Relaxed structures from a DFT study of Fe on Si's site at the perfect screw dislocation in Si (Fd-3m)

They can include metastable forms and reference structures, such as a clean host or a free molecule. Learned potentials proposed many of the starting structures, and made any amorphous part.

The defect in the dipole's cell (FeSi575, net moment 4 μB), relaxed in r2SCAN:
576
Lattice="20.3435 -18.8596 1.9249 19.8426 18.8596 -1.9245 0 0 15.3992" pbc="T T T"
Si 28.899 9.798 -0.941
Si 13.283 8.972 -0.695
Si 26.662 9.063 -0.721
Si 13.28 6.615 -0.627
Si 15.5 9.786 -0.558
Si 24.413 13.007 -0.57
Si 17.764 5.881 -0.46
Si 24.446 5.922 -0.518
Si 19.973 9.042 -0.492
Si 22.196 9.844 -0.529
Si 15.496 12.148 -0.533
Si 22.188 12.203 -0.483
Si 17.718 12.942 -0.451
Si 19.983 6.685 -0.445
Si 17.792 3.526 -0.317
Si 17.695 15.298 -0.325
Si 19.909 16.108 -0.297
Si 19.848 18.46 -0.052
Si 15.734 0.365 -0.026
Si 39.058 0.392 0.003
Si 13.57 -0.454 0.051
Si 5.597 0.44 0.082
Si 28.777 0.504 0.302
Si 34.496 3.484 0.324
Si 24.638 -3.51 0.396
Si 13.503 -2.814 0.362
Si 5.489 2.785 0.359
Si 26.858 -2.705 0.535
Si 11.319 -3.706 0.647
Si 7.72 3.51 0.608
Si 11.307 -6.026 0.725
Si 7.713 5.886 0.703
Si 29.143 -6.659 0.833
Fe 32.428 2.38 0.852
Si 30.036 6.641 0.874
Si 30.028 9.007 0.931
Si 9.928 6.658 1.048
Si 9.927 9.024 0.966
Si 9.059 -6.699 1.051
Si 31.359 -5.878 1.169
Si 27.777 5.989 1.19
Si 12.161 9.775 1.182
Si 25.55 9.844 1.249
Si 31.332 -3.494 1.252
Si 27.767 3.669 1.276
Si 14.41 5.848 1.344
Si 25.546 12.209 1.305
Si 6.764 -2.668 1.382
Si 12.206 2.679 1.35
Si 16.631 6.653 1.438
Si 23.328 6.705 1.415
Si 16.623 9.012 1.383
Si 23.321 9.062 1.378
Si 18.846 9.811 1.43
Si 14.36 12.974 1.353
Si 4.545 -3.489 1.501
Si 33.529 -2.664 1.455
Si 25.573 2.788 1.544
Si 14.426 3.489 1.493
Si 21.107 5.904 1.487
Si 18.836 12.168 1.468
Si 21.055 12.969 1.464
Si 10.286 -0.552 1.605
Si 18.917 2.737 1.641
Si 21.13 3.547 1.622
Si 21.026 15.324 1.599
Si 33.421 -0.241 1.733
Si 25.496 0.43 1.848
Si 23.331 -0.383 1.923
Si 2.197 0.417 1.904
Si 12.405 0.354 1.885
Si 18.986 0.386 1.907
Si 35.701 0.408 1.887
Si 16.78 -0.432 1.957
Si 6.678 -0.342 2.029
Si 19.157 -16.116 2.179
Si 21.37 -15.305 2.202
Si 21.275 -3.54 2.21
Si 16.83 -2.785 2.188
Si 35.631 2.745 2.233
Si 21.35 -12.95 2.333
Si 19.088 -6.699 2.341
Si 21.305 -5.894 2.35
Si 14.618 -3.592 2.293
Si 23.485 -2.725 2.256
Si 4.363 3.574 2.285
Si 16.892 -12.214 2.379
Si 23.569 -12.148 2.408
Si 16.879 -9.858 2.429
Si 23.566 -9.79 2.441
Si 19.1 -9.055 2.384
Si 14.631 -5.948 2.424
Si 14.674 -13.025 2.478
Si 25.788 -6.627 2.512
Si 10.155 -2.777 2.514
Si 12.415 -9.099 2.631
Si 25.786 -8.983 2.577
Si 12.416 -6.749 2.636
Si 28.032 -3.492 2.581
Si 31.071 3.528 2.575
Si 28.025 -5.86 2.699
Si 8.816 2.868 2.655
Si 28.791 0.574 2.825
Si 31.134 5.867 2.761
Si 8.712 0.561 2.932
Si 28.897 9.817 2.912
Si 7.937 -5.875 3.041
Si 11.061 5.853 3.041
Si 32.503 -6.73 3.091
Si 7.947 -3.504 3.157
Si 30.24 -2.759 3.212
Si 28.877 2.879 3.154
Si 11.064 3.486 3.183
Si 13.285 6.642 3.226
Si 26.667 6.71 3.171
Si 13.277 9.007 3.156
Si 26.665 9.068 3.155
Si 24.442 5.929 3.339
Si 15.497 9.808 3.28
Si 22.194 9.837 3.317
Si 15.483 12.174 3.296
Si 24.41 12.996 3.268
Si 34.678 -3.505 3.382
Si 17.758 5.873 3.386
Si 19.978 6.679 3.4
Si 19.971 9.036 3.354
Si 22.187 12.195 3.362
Si 17.711 12.953 3.395
Si 36.912 -2.761 3.53
Si 3.394 -2.719 3.482
Si 15.566 2.7 3.475
Si 17.782 3.516 3.528
Si 24.458 3.574 3.467
Si 17.683 15.309 3.52
Si 22.246 2.768 3.569
Si 19.899 16.113 3.554
Si 26.763 -0.339 3.722
Si 3.242 -0.379 3.818
Si 36.866 -0.41 3.762
Si 15.605 0.357 3.831
Si 22.287 0.417 3.835
Si 32.472 0.424 3.849
Si 39.078 0.395 3.824
Si 19.829 18.463 3.819
Si 13.38 -0.46 3.932
Si 20.098 -0.401 3.862
Si 5.408 0.434 3.899
Si 22.496 -16.093 4.1
Si 18.024 -15.328 4.131
Si 17.949 -3.57 4.128
Si 20.159 -2.754 4.106
Si 30.376 -0.537 4.127
Si 24.631 -3.488 4.243
Si 13.489 -2.805 4.211
Si 5.476 2.793 4.209
Si 34.498 3.499 4.241
Si 18.016 -12.977 4.282
Si 24.69 -12.931 4.335
Si 20.235 -12.175 4.27
Si 20.224 -9.819 4.311
Si 15.754 -6.728 4.337
Si 22.437 -6.658 4.299
Si 17.971 -5.925 4.259
Si 13.531 -12.249 4.447
Si 15.756 -9.085 4.37
Si 22.445 -9.016 4.351
Si 24.659 -5.85 4.393
Si 26.849 -2.665 4.36
Si 32.256 2.734 4.4
Si 26.913 -12.149 4.506
Si 13.539 -9.895 4.51
Si 26.912 -9.794 4.517
Si 11.258 -3.53 4.461
Si 7.66 3.684 4.494
Si 11.266 -5.906 4.56
Si 7.672 6.003 4.568
Si 29.145 -6.682 4.687
Si 30.01 6.675 4.734
Si 29.14 -9.041 4.762
Si 9.93 9.026 4.817
Si 30.015 9.029 4.793
Si 9.052 -6.677 4.908
Si 9.924 6.668 4.893
Si 31.397 -6.013 5.006
Si 31.407 -3.693 5.073
Si 27.797 5.891 5.06
Si 12.158 9.78 5.06
Si 25.533 9.869 5.098
Si 6.774 -2.701 5.202
Si 12.217 2.65 5.228
Si 27.778 3.517 5.172
Si 14.411 5.837 5.19
Si 16.623 9.015 5.222
Si 23.314 9.066 5.23
Si 25.531 12.223 5.16
Si 14.378 12.924 5.232
Si 4.551 -3.506 5.337
Si 33.587 -2.786 5.347
Si 14.437 3.473 5.347
Si 21.098 5.909 5.337
Si 16.632 6.652 5.284
Si 23.317 6.709 5.267
Si 18.849 9.811 5.277
Si 18.839 12.169 5.311
Si 21.062 12.972 5.309
Si 25.559 2.787 5.408
Si 21.036 15.329 5.441
Si 8.692 0.53 5.453
Si 18.908 2.741 5.488
Si 21.12 3.554 5.47
Si 6.573 -0.376 5.732
Si 33.659 -0.429 5.655
Si 18.966 0.388 5.734
Si 25.678 0.442 5.665
Si 16.777 -0.433 5.76
Si 23.455 -0.374 5.764
Si 2.196 0.414 5.801
Si 35.827 0.373 5.752
Si 12.302 0.323 5.879
Si 19.159 -16.116 6.016
Si 21.375 -15.312 6.044
Si 16.823 -2.784 6.028
Si 14.613 -3.594 6.138
Si 21.285 -3.53 6.064
Si 23.5 -2.716 6.114
Si 35.667 2.711 6.09
Si 4.36 3.571 6.139
Si 21.358 -12.957 6.182
Si 16.884 -12.208 6.23
Si 19.1 -9.049 6.236
Si 19.092 -6.694 6.194
Si 21.311 -5.887 6.202
Si 14.662 -13.007 6.333
Si 23.577 -12.155 6.259
Si 16.879 -9.852 6.281
Si 23.567 -9.799 6.29
Si 14.63 -5.949 6.265
Si 25.793 -9.016 6.42
Si 12.408 -6.734 6.439
Si 25.784 -6.653 6.355
Si 28.004 -3.5 6.399
Si 8.824 2.753 6.361
Si 12.407 -9.091 6.454
Si 28.008 -5.867 6.54
Si 10.164 -2.886 6.508
Si 31.114 3.497 6.472
Si 30.358 -0.572 6.647
Si 31.133 5.861 6.59
Si 10.268 -0.58 6.783
Si 28.889 9.819 6.771
Si 7.92 -5.87 6.902
Si 30.252 -2.88 6.915
Si 11.044 5.846 6.883
Si 32.501 -6.725 6.99
Si 7.917 -3.503 7.037
Si 11.032 3.478 7.005
Si 26.651 6.728 6.983
Si 13.284 8.967 7.002
Si 26.655 9.076 6.983
Si 28.907 2.769 7.103
Si 13.281 6.612 7.071
Si 15.504 9.776 7.137
Si 24.413 13.005 7.131
Si 17.764 5.886 7.239
Si 24.437 5.928 7.185
Si 19.973 9.044 7.207
Si 22.197 9.844 7.172
Si 15.503 12.132 7.159
Si 22.188 12.203 7.217
Si 17.721 12.936 7.247
Si 34.706 -3.583 7.267
Si 3.414 -2.723 7.323
Si 15.585 2.71 7.336
Si 24.441 3.573 7.324
Si 19.985 6.687 7.256
Si 36.917 -2.778 7.396
Si 22.232 2.768 7.417
Si 17.795 3.53 7.385
Si 17.701 15.291 7.371
Si 19.913 16.104 7.401
Si 32.394 0.335 7.534
Si 22.283 0.415 7.64
Si 19.852 18.456 7.646
Si 3.372 -0.379 7.676
Si 20.077 -0.401 7.688
Si 26.658 -0.372 7.707
Si 36.874 -0.43 7.663
Si 15.735 0.367 7.674
Si 39.063 0.388 7.699
Si 13.57 -0.452 7.751
Si 5.598 0.436 7.781
Si 22.49 -16.092 7.957
Si 18.037 -15.335 7.977
Si 17.94 -3.564 7.975
Si 20.15 -2.752 7.951
Si 28.776 0.537 7.977
Si 18.015 -12.982 8.125
Si 20.234 -12.179 8.114
Si 22.435 -6.664 8.149
Si 17.964 -5.92 8.109
Si 24.639 -3.506 8.094
Si 13.504 -2.811 8.063
Si 5.49 2.781 8.056
Si 34.525 3.472 8.082
Si 24.692 -12.932 8.195
Si 20.224 -9.824 8.158
Si 15.752 -9.081 8.221
Si 22.444 -9.02 8.199
Si 15.745 -6.724 8.188
Si 24.657 -5.864 8.24
Si 26.859 -2.697 8.231
Si 32.308 2.647 8.232
Si 13.525 -12.227 8.3
Si 11.319 -3.704 8.348
Si 7.72 3.507 8.307
Si 26.907 -12.131 8.404
Si 13.525 -9.865 8.359
Si 26.908 -9.781 8.395
Si 11.307 -6.023 8.426
Si 7.712 5.882 8.402
Si 29.141 -6.674 8.531
Si 29.143 -9.037 8.613
Si 30.019 6.665 8.586
Si 30.025 9.023 8.644
Si 9.927 6.651 8.747
Si 9.925 9.015 8.666
Si 9.055 -6.685 8.759
Si 31.356 -5.906 8.869
Si 27.766 6.004 8.893
Si 12.16 9.759 8.883
Si 31.35 -3.534 8.953
Si 27.754 3.686 8.977
Si 14.41 5.849 9.045
Si 25.551 9.846 8.958
Si 25.546 12.21 9.01
Si 6.765 -2.674 9.084
Si 12.205 2.679 9.051
Si 16.632 6.653 9.14
Si 23.331 6.706 9.124
Si 16.623 9.011 9.086
Si 23.321 9.064 9.084
Si 18.846 9.81 9.132
Si 14.38 12.905 9.071
Si 4.543 -3.491 9.201
Si 33.582 -2.808 9.194
Si 25.57 2.793 9.249
Si 14.426 3.49 9.194
Si 21.109 5.906 9.192
Si 18.836 12.166 9.17
Si 21.055 12.968 9.165
Si 10.286 -0.552 9.306
Si 18.919 2.741 9.347
Si 21.134 3.55 9.333
Si 21.026 15.323 9.301
Si 33.481 -0.467 9.464
Si 25.496 0.433 9.545
Si 23.331 -0.382 9.621
Si 2.2 0.414 9.603
Si 12.404 0.354 9.585
Si 18.987 0.389 9.608
Si 35.703 0.358 9.591
Si 16.781 -0.43 9.658
Si 6.677 -0.346 9.73
Si 19.159 -16.121 9.87
Si 21.371 -15.306 9.897
Si 21.274 -3.54 9.909
Si 16.83 -2.783 9.888
Si 35.666 2.7 9.948
Si 21.35 -12.952 10.032
Si 19.087 -6.701 10.04
Si 21.304 -5.895 10.049
Si 14.619 -3.59 9.993
Si 23.484 -2.725 9.954
Si 4.365 3.572 9.982
Si 16.883 -12.221 10.075
Si 23.568 -12.15 10.107
Si 16.876 -9.863 10.127
Si 23.565 -9.793 10.14
Si 19.097 -9.058 10.083
Si 14.631 -5.945 10.125
Si 14.66 -13.026 10.17
Si 25.785 -6.632 10.21
Si 10.154 -2.777 10.216
Si 12.416 -9.094 10.334
Si 25.784 -8.987 10.275
Si 12.418 -6.745 10.338
Si 28.029 -3.504 10.27
Si 31.166 3.466 10.297
Si 28.021 -5.87 10.394
Si 8.815 2.867 10.355
Si 31.163 5.827 10.43
Si 28.791 0.558 10.489
Si 8.711 0.56 10.633
Si 28.911 9.793 10.639
Si 11.06 5.851 10.742
Si 32.506 -6.752 10.792
Si 7.939 -5.88 10.755
Si 28.918 2.858 10.809
Si 7.948 -3.507 10.864
Si 30.24 -2.789 10.893
Si 11.062 3.484 10.883
Si 13.284 6.639 10.929
Si 26.68 6.707 10.887
Si 13.276 9.002 10.861
Si 26.67 9.064 10.863
Si 24.453 5.927 11.048
Si 15.501 9.793 10.996
Si 22.193 9.838 11.02
Si 15.491 12.153 11.023
Si 24.409 12.996 10.972
Si 34.716 -3.604 11.105
Si 17.757 5.874 11.089
Si 19.978 6.679 11.103
Si 19.97 9.036 11.057
Si 22.186 12.196 11.065
Si 17.713 12.946 11.102
Si 36.924 -2.786 11.235
Si 3.394 -2.72 11.183
Si 15.564 2.7 11.177
Si 17.78 3.517 11.23
Si 24.483 3.573 11.186
Si 17.689 15.302 11.231
Si 22.263 2.768 11.28
Si 19.902 16.11 11.259
Si 26.765 -0.345 11.413
Si 3.242 -0.38 11.52
Si 36.877 -0.433 11.466
Si 32.498 0.336 11.498
Si 15.604 0.357 11.532
Si 22.292 0.417 11.537
Si 39.085 0.383 11.525
Si 19.83 18.46 11.525
Si 13.38 -0.461 11.633
Si 20.101 -0.4 11.562
Si 5.408 0.433 11.6
Si 22.499 -16.095 11.794
Si 18.038 -15.346 11.83
Si 17.95 -3.57 11.828
Si 20.161 -2.753 11.806
Si 30.371 -0.568 11.78
Si 24.63 -3.491 11.939
Si 13.489 -2.806 11.912
Si 5.474 2.793 11.909
Si 34.536 3.475 11.937
Si 18.01 -12.99 11.977
Si 24.689 -12.934 12.034
Si 20.229 -12.182 11.967
Si 20.221 -9.824 12.009
Si 15.755 -6.73 12.036
Si 22.435 -6.661 11.998
Si 17.972 -5.925 11.959
Si 13.544 -12.25 12.147
Si 15.758 -9.087 12.069
Si 22.443 -9.02 12.05
Si 24.657 -5.853 12.092
Si 26.848 -2.672 12.05
Si 32.331 2.639 12.116
Si 26.911 -12.153 12.205
Si 13.541 -9.896 12.21
Si 26.909 -9.798 12.217
Si 11.258 -3.532 12.163
Si 7.659 3.685 12.194
Si 11.267 -5.908 12.263
Si 7.671 6.004 12.268
Si 29.14 -6.69 12.385
Si 29.138 -9.047 12.461
Si 30.071 6.561 12.469
Si 9.929 9.029 12.519
Si 30.045 8.954 12.507
Si 9.059 -6.693 12.623
Si 9.923 6.67 12.594
Si 31.394 -6.03 12.702
Si 31.4 -3.714 12.763
Si 27.828 5.863 12.766
Si 12.158 9.783 12.763
Si 25.535 9.866 12.801
Si 6.773 -2.7 12.904
Si 12.215 2.649 12.929
Si 27.874 3.492 12.883
Si 14.409 5.836 12.892
Si 16.624 9.009 12.934
Si 23.315 9.064 12.931
Si 25.533 12.221 12.861
Si 14.37 12.938 12.945
Si 4.55 -3.506 13.04
Si 33.595 -2.845 13.027
Si 14.434 3.472 13.048
Si 21.1 5.907 13.038
Si 16.631 6.648 12.99
Si 23.32 6.707 12.969
Si 18.848 9.81 12.98
Si 18.84 12.168 13.017
Si 21.062 12.973 13.012
Si 25.622 2.779 13.115
Si 21.037 15.33 13.146
Si 8.691 0.53 13.154
Si 18.909 2.739 13.188
Si 21.122 3.552 13.171
Si 33.677 -0.5 13.305
Si 6.572 -0.375 13.434
Si 18.966 0.386 13.433
Si 25.692 0.433 13.367
Si 35.826 0.363 13.447
Si 16.777 -0.435 13.46
Si 23.463 -0.375 13.464
Si 2.196 0.415 13.504
Si 12.301 0.323 13.579
Si 19.176 -16.127 13.713
Si 21.385 -15.316 13.742
Si 16.822 -2.786 13.728
Si 14.613 -3.599 13.838
Si 21.287 -3.531 13.764
Si 23.503 -2.718 13.813
Si 35.696 2.704 13.79
Si 4.36 3.573 13.84
Si 21.355 -12.96 13.88
Si 16.885 -12.217 13.928
Si 19.099 -9.053 13.935
Si 19.091 -6.696 13.894
Si 21.311 -5.888 13.901
Si 14.667 -13.027 14.033
Si 23.574 -12.158 13.957
Si 16.879 -9.859 13.98
Si 23.564 -9.802 13.989
Si 14.63 -5.954 13.965
Si 25.79 -9.021 14.119
Si 12.408 -6.742 14.14
Si 25.778 -6.661 14.055
Si 27.984 -3.517 14.092
Si 8.823 2.754 14.061
Si 12.412 -9.102 14.157
Si 28 -5.878 14.237
Si 10.164 -2.886 14.208
Si 30.284 -0.617 14.278
Si 31.311 3.24 14.313
Si 31.207 5.7 14.347
Si 10.267 -0.58 14.483
Si 7.921 -5.871 14.603
Si 30.229 -2.91 14.598
Si 11.043 5.848 14.584
Si 32.498 -6.72 14.694
Si 7.917 -3.503 14.737
Si 11.031 3.48 14.705
Si 26.665 6.713 14.68
Si 28.99 2.72 14.848
Si 34.692 -3.557 14.982
Si 3.414 -2.721 15.025
Si 32.307 0.364 15.009
Si 15.582 2.707 15.034
Si 24.46 3.567 15.014
Si 36.912 -2.773 15.1
Si 22.244 2.765 15.11
Si 22.287 0.412 15.338
Si 3.372 -0.377 15.378
Si 20.079 -0.403 15.387
Si 26.657 -0.383 15.414
Si 36.865 -0.424 15.366
Si 22.491 -16.091 15.66
Si 18.058 -15.34 15.671
Si 17.94 -3.567 15.674
Si 20.152 -2.754 15.651
Si 18.016 -12.986 15.826
Si 20.234 -12.181 15.813
Si 22.434 -6.666 15.849
Si 17.964 -5.923 15.808
Si 24.693 -12.93 15.895
Si 20.223 -9.825 15.858
Si 15.752 -9.089 15.921
Si 22.443 -9.022 15.898
Si 15.745 -6.73 15.887
Si 24.656 -5.867 15.94
Si 13.537 -12.246 16.004
Si 26.908 -12.127 16.104
Si 13.525 -9.878 16.06
Si 26.91 -9.775 16.095
Si 29.146 -9.026 16.313
